Relaxed point defects in Pb5Ru8O26 (R-3m)

Each is one defect in a periodic cell, named by the atoms that it adds and removes. Nearby atoms may have rearranged, and its site needn't be the most stable one. Unless it was free, the lattice is the bulk crystal's, which may come from another functional.

One O vacancy (O103Pb20Ru32, net moment 1.2 μB), relaxed in r2SCAN:
155
Lattice="-7.24 4.1762 -11.5818 -7.24 -4.1762 11.5818 0 8.3638 11.5859" pbc="T T T"
Ru -9.047 3.142 -8.65
Ru -5.433 3.142 -8.65
Ru -7.24 6.252 -8.652
O -9.508 2.87 -6.882
O -4.972 2.87 -6.882
O -7.24 6.824 -6.894
Pb -7.24 3.921 -3.673
O -7.24 1.659 -3.26
O -9.465 5.476 -3.209
O -5.016 5.476 -3.209
O -9.337 2.963 -2.525
O -5.144 2.963 -2.525
O -7.24 6.735 -2.446
O -13.023 0.886 -0.968
O -8.69 0.853 -0.988
O -5.79 0.853 -0.988
O -1.457 0.886 -0.968
O -10.878 4.578 -0.982
O -3.602 4.578 -0.982
O -9.418 7.159 -0.973
O -5.062 7.159 -0.973
O -7.24 10.815 -0.964
Pb -10.844 0.011 -0.008
Pb -3.636 0.011 -0.008
Ru 0 -0.001 0.002
Pb -12.653 3.14 -0.011
Pb -1.827 3.14 -0.011
Pb -8.993 3.185 0.021
Pb -5.487 3.185 0.021
Pb -7.24 6.197 -0.005
Pb -5.43 9.384 -0.022
O -10.782 2.181 0.897
O -3.698 2.181 0.897
O -7.24 8.263 0.871
O -9.47 5.45 1.047
O -5.01 5.45 1.047
O -7.24 1.623 1.05
O -10.862 -0.435 2.445
O -3.618 -0.435 2.445
O -13.043 3.346 2.449
O -1.437 3.346 2.449
O -9.42 9.614 2.448
O -5.06 9.614 2.448
O -8.666 3.358 2.507
O -5.814 3.358 2.507
O -7.24 5.841 2.503
Ru -9.054 -1.023 2.944
Ru -5.426 -1.023 2.944
Ru -12.672 5.238 2.944
Ru -1.808 5.238 2.944
Ru -10.861 8.353 2.944
Ru -3.619 8.353 2.944
Ru -7.24 2.077 2.976
Ru -9.057 5.252 2.992
Ru -5.423 5.252 2.992
O -13.116 0.786 3.194
O -8.613 0.787 3.25
O -5.867 0.787 3.25
O -1.365 0.786 3.194
Pb -10.834 2.176 3.229
Pb -3.646 2.176 3.229
Pb -7.24 8.39 3.215
O -7.24 10.865 3.211
O -10.867 4.606 3.251
O -3.613 4.606 3.251
O -9.496 7.069 3.261
O -4.984 7.069 3.261
O -9.521 -1.297 4.702
O -4.959 -1.297 4.702
O -7.24 2.635 4.726
O -13.139 4.965 4.701
O -8.583 4.964 4.736
O -5.897 4.964 4.736
O -1.341 4.965 4.701
O -10.867 8.926 4.696
O -3.613 8.926 4.696
Ru -10.854 -2.083 5.787
Ru -3.626 -2.083 5.787
Ru -7.24 4.178 5.819
O -10.87 -0.543 6.884
O -3.61 -0.543 6.884
O -13.14 3.398 6.88
O -8.587 3.391 6.897
O -5.893 3.391 6.897
O -1.34 3.398 6.88
O -7.24 5.714 6.906
O -9.513 9.669 6.881
O -4.967 9.669 6.881
Pb -7.24 -0.059 8.326
Pb -10.868 6.194 8.322
Pb -3.612 6.194 8.322
O -7.24 -2.51 8.371
O -9.503 1.304 8.368
O -4.977 1.304 8.368
O -10.861 3.759 8.375
O -3.619 3.759 8.375
O -13.107 7.573 8.396
O -8.616 7.566 8.378
O -5.864 7.566 8.378
O -1.373 7.573 8.396
Ru -10.88 0.021 8.642
Ru -3.6 0.021 8.642
Ru -12.677 3.121 8.638
Ru -1.803 3.121 8.638
Ru -9.059 9.384 8.641
Ru -5.421 9.384 8.641
Ru -9.05 3.118 8.651
Ru -5.43 3.118 8.651
Ru -7.24 6.285 8.655
O -9.466 -1.259 9.137
O -5.014 -1.259 9.137
O -7.24 2.522 9.137
O -13.049 5.011 9.123
O -8.659 5 9.14
O -5.821 5 9.14
O -1.431 5.011 9.123
O -10.854 8.821 9.141
O -3.626 8.821 9.141
O -7.24 -0.057 10.629
O -9.404 2.957 10.613
O -5.076 2.957 10.613
O -10.88 6.245 10.632
O -3.6 6.245 10.632
O -7.24 6.665 10.608
Ru -10.846 2.103 11.595
Pb -7.24 2.091 11.597
Ru -3.634 2.103 11.595
Pb -9.051 5.229 11.592
Pb -5.43 5.229 11.592
Pb -1.81 5.208 11.56
Ru -7.24 8.355 11.592
O -7.24 -2.459 12.55
O -9.4 1.207 12.562
O -5.08 1.207 12.562
O -10.873 3.808 12.566
O -3.607 3.808 12.566
O -7.24 4.215 12.555
O -13.028 7.483 12.552
O -8.7 7.499 12.569
O -5.78 7.499 12.569
O -1.452 7.483 12.552
O -7.24 1.641 14.036
O -9.442 5.457 14.041
O -5.038 5.457 14.041
O -9.486 2.889 14.78
O -4.994 2.889 14.78
O -7.24 6.694 14.798
Pb -7.24 4.26 14.853
Ru -7.24 0.01 17.373
O -7.24 1.544 18.474
O -9.523 5.506 18.479
O -4.957 5.506 18.479
Ru -7.24 2.119 20.229
Ru -9.05 5.227 20.233
Ru -5.43 5.227 20.233
